Relaxed surfaces of AgInZnTe3 (C2221)

Miller indices refer to the conventional cell with roughly a = 6.3 Å, b = 19.0 Å, c = 6.3 Å. A slab's termination, or an adsorbate's site, needn't be the most stable one. Unless it was free, the lattice is the bulk crystal's, which may come from another functional.

A (130) slab (6 Ag, 6 In, 18 Te and 6 Zn atoms), relaxed in r2SCAN+rVV10:
36
Lattice="6.3055 0 0 0 13.4244 0 0 0 25.8029" pbc="T T F"
Te 3.169 5.622 6.73
Te 3.094 0.935 7.105
Te 3.259 10.135 7.38
Ag 2.047 3.389 7.805
In 2.043 7.71 7.995
Zn 1.931 12.28 8.084
Ag 4.262 5.68 9.242
In 4.612 1.162 9.403
Te 6.143 3.517 9.433
Zn 4.74 10.01 9.567
Te 6.178 12.222 9.628
Te 6.205 7.792 9.753
In 1.441 3.394 11.736
Te 3.102 9.937 11.697
Te 3.105 1.134 11.787
Te 3.063 5.704 11.753
Ag 1.603 12.246 11.791
Zn 1.476 7.83 11.915
Zn 4.629 5.594 13.887
Ag 4.756 1.178 14.012
Te 6.258 12.29 14.015
Te 6.255 3.487 14.106
Te 6.216 7.721 14.05
In 4.594 10.031 14.067
Te 3.052 5.633 16.05
Te 3.026 1.202 16.175
Zn 1.587 3.415 16.236
Te 2.99 9.908 16.37
In 1.459 12.262 16.4
Ag 1.11 7.745 16.561
Zn 5.084 1.144 17.719
In 5.196 5.715 17.808
Ag 5.2 10.036 17.998
Te 0.106 3.29 18.423
Te 6.247 12.489 18.698
Te 0.016 7.803 19.073

A (130) slab (6 Ag, 6 In, 18 Te and 6 Zn atoms), relaxed in r2SCAN+rVV10:
36
Lattice="6.3055 0 0 0 13.4244 0 0 0 25.7638" pbc="T T F"
Te 6.043 12.112 6.851
Te 0.081 3.298 7.142
Te 0.219 7.947 7.16
In 5.074 0.992 7.935
Ag 5.234 5.681 7.902
Zn 5.092 9.919 7.916
Ag 1.294 12.201 9.114
Zn 1.423 7.825 9.442
In 1.544 3.479 9.528
Te 3.022 10.009 9.493
Te 3.128 5.754 9.635
Te 2.931 1.013 9.659
Te 6.256 12.301 11.612
Te 6.238 7.729 11.679
Ag 4.678 1.138 11.837
Te 6.228 3.432 11.832
Zn 4.661 5.594 11.802
In 4.62 10.025 11.803
Te 3.076 5.51 13.932
Ag 1.525 7.804 13.927
Zn 1.508 3.348 13.962
In 1.468 12.341 13.961
Te 3.085 1.213 14.085
Te 3.103 10.065 14.152
Te 6.281 3.188 16.129
Te 6.084 7.929 16.105
In 4.697 5.463 16.235
Zn 4.575 1.117 16.321
Te 6.175 12.357 16.271
Ag 4.447 10.165 16.649
In 1.921 7.95 17.828
Zn 1.939 12.447 17.848
Ag 2.081 3.261 17.862
Te 3.372 0.995 18.604
Te 3.234 5.644 18.622
Te 2.89 10.255 18.913

A (101) slab (10 Ag, 10 In, 30 Te and 10 Zn atoms), relaxed in r2SCAN+rVV10:
60
Lattice="8.9373 0 0 0 18.9688 0 0 0 23.4391" pbc="T T F"
Te 7.824 0.001 6.62
Te 3.342 6.035 6.732
Te 3.375 0.148 7.176
Te 7.838 6.196 7.222
Te 3.339 12.791 7.249
Te 7.808 12.858 7.158
Zn 1.25 5.06 7.849
Zn 5.464 5.105 7.828
In 1.007 17.832 7.822
Ag 5.716 17.826 7.854
Ag 1.052 11.494 7.957
In 5.618 11.485 7.997
Ag 7.823 1.2 9.078
Ag 3.315 7.327 9.137
Zn 7.815 14.152 9.442
In 3.399 1.631 9.537
Te 5.74 3.149 9.511
In 7.836 7.767 9.541
Te 1.246 9.275 9.475
Zn 3.352 14.159 9.472
Te 1.099 15.635 9.502
Te 5.589 15.637 9.467
Te 1.016 3.118 9.555
Te 5.429 9.232 9.566
Te 3.362 6.074 11.624
Te 7.832 18.954 11.606
Zn 1.112 4.621 11.72
Zn 5.581 4.589 11.72
In 1.112 10.98 11.72
Ag 5.581 11.038 11.72
Te 3.347 12.711 11.737
Te 7.815 12.711 11.702
Ag 1.112 17.292 11.72
In 5.581 17.282 11.72
Te 7.8 6.074 11.815
Te 3.329 18.954 11.833
In 7.763 1.631 13.902
Te 1.208 3.118 13.884
Te 5.421 3.149 13.928
In 3.325 7.767 13.898
Te 5.733 9.232 13.873
Te 1.125 15.635 13.938
Te 0.978 9.275 13.964
Zn 3.347 14.152 13.997
Zn 7.809 14.159 13.967
Te 5.573 15.637 13.972
Ag 7.847 7.327 14.302
Ag 3.339 1.2 14.361
In 5.544 11.485 15.442
Ag 1.172 11.494 15.482
Zn 0.974 5.06 15.59
Zn 5.697 5.105 15.611
In 1.218 17.832 15.617
Ag 5.445 17.826 15.585
Te 3.323 6.196 16.217
Te 7.822 12.791 16.19
Te 7.787 0.148 16.263
Te 3.354 12.858 16.281
Te 7.82 6.035 16.707
Te 3.338 0.001 16.819

A (010) slab (4 Ag, 4 In, 12 Te and 4 Zn atoms), relaxed in r2SCAN+rVV10:
24
Lattice="6.3055 0 0 0 6.3337 0 0 0 33.3164" pbc="T T F"
Te 3.382 1.673 8.536
Te 6.077 4.661 8.536
Zn 1.576 0 8.652
Ag 1.576 3.167 10.056
In 4.729 0 10.371
Te 0.057 1.677 11.904
Te 3.096 4.657 11.904
In 1.576 0 13.55
Ag 4.729 3.167 13.569
Te 3.164 1.599 15.214
Te 6.294 4.735 15.214
Zn 4.729 0 16.653
Zn 1.576 3.167 16.663
Te 0.011 1.568 18.103
Te 3.142 4.766 18.103
Ag 1.576 0 19.747
In 4.729 3.167 19.766
Te 3.21 1.49 21.412
Te 6.249 4.844 21.412
In 1.576 3.167 22.945
Ag 4.729 0 23.26
Zn 4.729 3.167 24.664
Te 0.229 1.494 24.78
Te 2.924 4.84 24.78

A (021) slab (4 Ag, 4 In, 12 Te and 4 Zn atoms), relaxed in r2SCAN+rVV10 with the first 10 atoms held:
24
Lattice="6.3337 0 0 -3.1669 11.3892 0 0 0 24.4688" pbc="T T F"
Te 1.656 6.153 10.2
In 0 8.367 10.621
Te 1.597 10.64 10.989
Zn 3.167 1.309 11.527
Te 4.736 3.398 12.018
Ag 3.167 5.614 12.451
Te -1.656 7.898 12.825
Ag 3.167 10.183 13.199
Te 1.57 1.009 13.632
Zn 0 3.098 14.123
Te -1.063 4.464 7.157
Ag 3.35 2.947 8.02
Te -1.435 8.85 8.265
Ag 3.742 6.325 8.446
Zn -2.722 10.691 9.39
Te 1.563 1.681 9.465
In -0.104 4.003 9.7
Te 1.481 5.206 14.583
In -0.056 7.553 15.137
In 3.728 0.519 15.275
Te 1.876 9.562 15.699
Zn 3.614 4.987 16.018
Te 4.945 2.749 16.35
Te -1.834 7.066 17.155

A (031) slab (10 Ag, 10 In, 30 Te and 10 Zn atoms), relaxed in r2SCAN+rVV10 with the first 12 atoms held:
60
Lattice="6.3337 0 0 0 26.789 0 0 0 23.5408" pbc="T T F"
In 3.167 4.48 11.749
Te 4.764 6.782 11.665
Ag 3.167 17.934 11.69
Te 4.736 20.191 11.68
Te 4.822 2.226 11.77
Zn 3.167 8.905 11.789
Te 4.678 15.621 11.77
Zn 3.167 22.337 11.752
In 3.167 26.762 11.791
Te 4.736 11.05 11.861
Ag 3.167 13.307 11.851
Te 4.764 24.46 11.876
Te 4.725 2.371 6.918
Te 4.812 24.584 6.89
Te 4.958 11.097 7.012
Te 4.787 15.827 7.116
Te 5.055 6.506 7.212
Te 4.947 20.046 7.298
Ag 3.723 13.378 7.771
In 3.588 0.109 7.855
Ag 3.759 8.819 7.884
Zn 3.664 4.537 7.977
Zn 3.585 17.889 8.013
In 3.633 22.341 8
Ag 6.165 2.283 9.289
Zn 0.036 6.772 9.412
In 6.246 11.091 9.399
In 6.265 15.53 9.448
Ag 6.015 24.481 9.411
Te 1.537 4.504 9.484
Te 1.633 13.333 9.538
Te 1.507 17.924 9.502
Te 1.438 26.74 9.549
Te 1.645 8.846 9.632
Zn 0.006 20.063 9.589
Te 1.482 22.319 9.673
Te 1.482 8.923 13.867
Te 1.645 22.395 13.909
Te 1.438 4.501 13.992
Zn 0.006 11.179 13.952
Te 1.507 13.317 14.039
Te 1.633 17.909 14.003
Ag 6.015 6.76 14.13
In 6.265 15.712 14.093
In 6.246 20.151 14.142
Zn 0.036 24.47 14.128
Te 1.537 26.738 14.057
Ag 6.165 2.17 14.251
In 3.633 8.901 15.541
Zn 3.585 13.353 15.528
Zn 3.664 26.705 15.564
In 3.588 4.344 15.685
Ag 3.759 22.422 15.657
Ag 3.723 17.863 15.769
Te 4.947 11.196 16.243
Te 5.055 24.736 16.329
Te 4.787 15.414 16.425
Te 4.958 20.145 16.529
Te 4.725 2.082 16.623
Te 4.812 6.657 16.651
